Relaxed point defects in LaIrO3 (Pnma)

Each is one defect in a periodic cell, named by the atoms that it adds and removes. Nearby atoms may have rearranged, and its site needn't be the most stable one. Unless it was free, the lattice is the bulk crystal's, which may come from another functional.

One interstitial O atom (Ir16La16O49), relaxed in r2SCAN with the lattice free:
81
Lattice="0.0477 -0.0328 10.9186 5.9047 -7.9087 -5.4076 0.0244 15.869 -0.0486" pbc="T T T"
O 4.673 -4.428 -3.805
O 4.727 8.325 -3.778
O 4.748 0.395 -3.724
O 4.758 3.566 -3.702
La 5.524 -2.003 -2.638
La 5.516 5.94 -2.622
O 2.814 9.919 -2.162
O 2.775 1.988 -2.138
O 4.176 4.432 -1.059
O 4.171 -3.558 -1.036
O 4.161 -0.397 -1.026
O 4.183 7.583 -1.046
O 5.782 1.996 -0.549
O 5.728 -5.936 -0.44
La 2.555 6.055 -0.198
La 2.559 -1.981 -0.131
Ir 5.935 0.001 0.019
Ir 5.938 3.985 0.031
Ir 0.032 11.895 0.011
La 3.438 1.922 0.128
La 3.399 9.924 0.142
O 0.162 5.858 0.457
O 0.247 13.893 0.524
O 1.289 3.046 0.762
O 1.806 0.334 1.004
O 1.811 8.283 0.993
O 1.818 11.477 0.974
O 2.396 3.955 1.061
O 4.743 -4.338 1.729
O 4.767 0.41 1.738
O 4.78 8.351 1.719
O 4.886 3.582 1.821
O 3.138 -1.968 2.15
O 3.259 5.965 2.181
La 0.434 9.893 2.568
Ir 2.97 0.003 2.741
La 0.331 1.868 2.706
Ir 3.001 7.923 2.724
Ir 2.955 11.927 2.673
Ir 3.133 3.997 2.848
La 5.485 -1.975 2.882
La 5.574 5.94 2.894
O 2.756 9.934 3.234
O 2.75 1.995 3.308
O 1.178 -0.412 3.75
O 1.218 4.333 3.71
O 1.195 7.498 3.718
O 1.174 12.299 3.71
O 4.038 -3.459 4.394
O 4.158 7.493 4.432
O 4.139 -0.366 4.478
O 4.175 4.34 4.622
O 5.54 -6.031 4.769
O 5.792 1.96 4.966
Ir 5.764 -4.062 5.324
La 2.547 5.924 5.337
La 2.532 -1.955 5.376
Ir 0.032 3.971 5.439
Ir 5.944 7.92 5.431
Ir 0.05 15.847 5.43
Ir 5.947 -0.042 5.489
La 3.323 9.867 5.519
La 3.428 1.978 5.594
O 0.188 5.943 6.008
O 0.219 13.873 6.006
O 1.82 0.381 6.494
O 1.821 3.561 6.467
O 1.81 8.283 6.477
O 1.805 11.471 6.472
O 3.209 -2.02 7.64
O 3.199 5.918 7.613
La 0.469 1.984 8.004
La 0.491 9.876 8.088
Ir 3.008 -0.026 8.199
Ir 3.002 3.938 8.189
Ir 3.008 7.906 8.17
Ir 3.019 11.858 8.152
O 1.219 -0.428 9.2
O 1.183 4.354 9.151
O 1.2 7.519 9.166
O 1.255 12.276 9.223
